Relaxed crystal structures

VFe4Co3Be16 (P-43m), relaxed in r2SCAN:
{"group": "P-43m", "cell": {"a": 5.932}, "sites": [["V", "1a", 0, 0, 0], ["Co", "3c", 0, 0.5, 0.5], ["Fe", "4e", 0.249, 0.249, 0.249], ["Be", "4e", 0.6235, 0.6235, 0.6235], ["Be", "12i", 0.1277, 0.1277, 0.6201]]}

MnFe2CoBe8 (P-4m2), relaxed in r2SCAN:
{"group": "P-4m2", "cell": {"a": 4.198, "c": 5.943}, "sites": [["Mn", "1a", 0, 0, 0], ["Co", "1c", 0.5, 0.5, 0.5], ["Fe", "2g", 0, 0.5, 0.2569], ["Be", "4j", 0.2496, 0, 0.3752], ["Be", "4k", 0.2505, 0.5, 0.8746]]}

CrFe7Be15Si (R3m), relaxed in r2SCAN:
{"group": "R3m", "cell": {"a": 8.435, "c": 10.427}, "sites": [["Cr", "3a", 0, 0, 0.0012], ["Fe", "9b", 0.166, 0.834, 0.3331], ["Fe", "3a", 0, 0, 0.2516], ["Fe", "9b", 0.1655, 0.8345, 0.5833], ["Si", "3a", 0, 0, 0.6246], ["Be", "9b", 0.9162, 0.0838, 0.4517], ["Be", "9b", 0.8329, 0.1671, 0.2918], ["Be", "9b", 0.0838, 0.9162, 0.7992], ["Be", "18c", 0.6664, 0.0844, 0.4582]]}

Sc2MgFe (I4/mmm), relaxed in r2SCAN:
{"group": "I4/mmm", "cell": {"a": 4.666, "c": 7.292}, "sites": [["Sc", "4d", 0, 0.5, 0.25], ["Mg", "2a", 0, 0, 0], ["Fe", "2b", 0, 0, 0.5]]}

HfFe11Co4Be32 (F-43m), relaxed in r2SCAN:
{"group": "F-43m", "cell": {"a": 11.952}, "sites": [["Hf", "4a", 0, 0, 0], ["Fe", "4b", 0.5, 0.5, 0.5], ["Fe", "24g", 0.001, 0.25, 0.25], ["Fe", "16e", 0.6252, 0.6252, 0.6252], ["Co", "16e", 0.127, 0.127, 0.127], ["Be", "16e", 0.3124, 0.3124, 0.3124], ["Be", "16e", 0.8115, 0.8115, 0.8115], ["Be", "48h", 0.0629, 0.0629, 0.3129], ["Be", "48h", 0.0653, 0.0653, 0.8059]]}

ScFe10Co5Be32 (F-43m), relaxed in r2SCAN:
{"group": "F-43m", "cell": {"a": 11.933}, "sites": [["Sc", "4a", 0, 0, 0], ["Co", "4b", 0.5, 0.5, 0.5], ["Fe", "24g", 0.0013, 0.25, 0.25], ["Fe", "16e", 0.6245, 0.6245, 0.6245], ["Co", "16e", 0.1276, 0.1276, 0.1276], ["Be", "16e", 0.3126, 0.3126, 0.3126], ["Be", "16e", 0.8118, 0.8118, 0.8118], ["Be", "48h", 0.0627, 0.0627, 0.313], ["Be", "48h", 0.0652, 0.0652, 0.8059]]}

NbFe12Co3Be32 (I-4m2), relaxed in r2SCAN:
{"group": "I-4m2", "cell": {"a": 8.435, "c": 11.927}, "sites": [["Nb", "2a", 0, 0, 0], ["Co", "2b", 0, 0, 0.5], ["Co", "4f", 0, 0.5, -0.0004], ["Fe", "8h", 0.2502, 0.7502, 0.25], ["Fe", "8i", 0.2532, 0, 0.1259], ["Fe", "8i", 0.2495, 0, 0.6242], ["Be", "8i", 0.6249, 0, 0.3126], ["Be", "8i", 0.623, 0, 0.8117], ["Be", "8i", 0.1257, 0, 0.3133], ["Be", "8i", 0.1291, 0, 0.8078], ["Be", "16j", 0.3761, 0.2503, 0.0627], ["Be", "16j", 0.8724, 0.743, 0.0642]]}
